Relaxed structures: In0.125Ga0.875N/In0.375Al0.625N on ZnO(10−10)

Each layer is strained to the substrate's lattice, and an alloy is one quasirandom cell.

A superlattice of the two layers (Al20Ga28In16N64), relaxed in r2SCAN:
128
Lattice="10.428 0 0 0 6.456 0 0 0 22.5926" pbc="T T T"
N 5.901 1.621 0.844
N 0.584 1.715 0.765
N 0.643 4.736 0.794
Ga 3.93 1.615 0.861
Ga 9.067 1.66 0.93
Ga 3.888 4.836 0.901
Ga 9.13 4.788 0.972
N 5.829 4.835 1.063
N 3.355 0.015 1.732
In 1.25 0.015 1.81
Ga 1.289 3.213 1.802
N 3.261 3.209 1.838
N 8.519 6.453 1.842
Ga 6.54 0.017 1.851
Ga 6.487 3.207 1.887
N 8.446 3.223 1.914
In 3.938 0 3.737
N 6.054 0.013 3.738
Ga 9.075 0 3.736
N 0.651 3.221 3.685
Ga 3.872 3.22 3.733
N 5.843 3.211 3.746
Ga 9.12 3.222 3.73
N 0.603 6.454 3.815
N 8.484 1.627 4.646
N 8.48 4.824 4.639
Ga 1.252 1.616 4.669
Ga 6.541 1.633 4.681
N 3.196 1.703 4.732
N 3.2 4.746 4.723
Ga 1.254 4.832 4.662
Ga 6.536 4.819 4.658
N 0.588 1.504 6.481
Ga 3.925 1.607 6.53
N 5.886 1.608 6.53
Ga 9.085 1.588 6.489
Ga 3.926 4.846 6.526
N 5.888 4.846 6.519
N 0.587 4.949 6.476
Ga 9.082 4.865 6.485
N 3.363 3.228 7.381
Ga 6.54 3.227 7.447
N 8.509 3.226 7.396
N 8.444 6.454 7.407
Ga 6.494 0 7.471
In 1.255 3.227 7.467
Ga 1.294 6.454 7.466
N 3.268 6.454 7.492
Ga 9.124 0.002 9.227
N 5.838 0.004 9.331
N 6.039 3.225 9.335
Ga 9.073 3.224 9.272
N 0.665 0 9.36
Ga 3.88 0.001 9.384
In 3.931 3.228 9.389
N 0.61 3.225 9.486
N 8.44 1.583 10.101
N 8.441 4.871 10.09
Ga 1.303 1.611 10.334
Ga 6.504 1.593 10.287
Ga 1.301 4.843 10.328
Ga 6.505 4.866 10.262
N 3.251 1.521 10.422
N 3.246 4.937 10.415
In 9.072 1.613 12.119
In 9.075 4.838 12.102
N 5.863 4.857 12.143
Al 3.952 1.611 12.181
N 5.867 1.608 12.195
N 0.766 1.765 12.191
N 0.766 4.687 12.185
Al 3.95 4.852 12.168
N 3.446 0.001 12.978
Al 1.448 3.228 13.137
N 3.362 3.233 13.123
N 8.204 3.229 13.093
Al 6.361 3.261 13.097
Al 6.478 6.432 13.104
In 1.335 6.451 13.164
N 8.384 6.45 13.28
In 9.201 3.261 14.93
N 5.754 3.384 14.919
N 5.988 6.326 14.908
N 0.923 3.231 15.007
Al 3.855 3.256 15.027
In 3.906 6.44 15.029
Al 9.109 6.431 15.029
N 0.643 6.435 15.184
N 8.593 1.513 15.897
In 6.488 1.648 15.929
Al 6.479 4.845 15.921
N 8.361 4.942 15.891
Al 1.353 1.6 15.983
N 3.265 1.736 16.035
Al 1.353 4.845 15.994
N 3.232 4.727 16.058
N 0.829 1.469 17.785
Al 3.92 1.623 17.836
Al 3.959 4.839 17.814
N 5.883 4.842 17.813
N 0.767 4.988 17.776
In 9.125 1.586 17.911
In 9.055 4.865 17.873
N 5.812 1.627 17.96
N 3.439 3.243 18.626
Al 6.345 0.019 18.815
In 1.333 3.241 18.803
Al 6.465 3.217 18.808
Al 1.434 6.445 18.764
N 3.349 6.446 18.769
N 8.193 0.001 18.902
N 8.375 3.226 19.028
N 5.734 0.141 20.633
N 5.982 3.111 20.611
N 0.875 6.451 20.622
Al 3.826 0.02 20.673
In 3.893 3.212 20.677
In 9.163 0.019 20.752
N 0.612 3.21 20.809
Al 9.094 3.205 20.787
Al 1.285 1.611 21.613
Al 6.491 1.619 21.599
Al 1.286 4.829 21.616
In 6.496 4.873 21.637
N 3.195 4.96 21.649
N 3.16 1.496 21.657
N 8.377 1.73 21.719
N 8.596 4.714 21.737
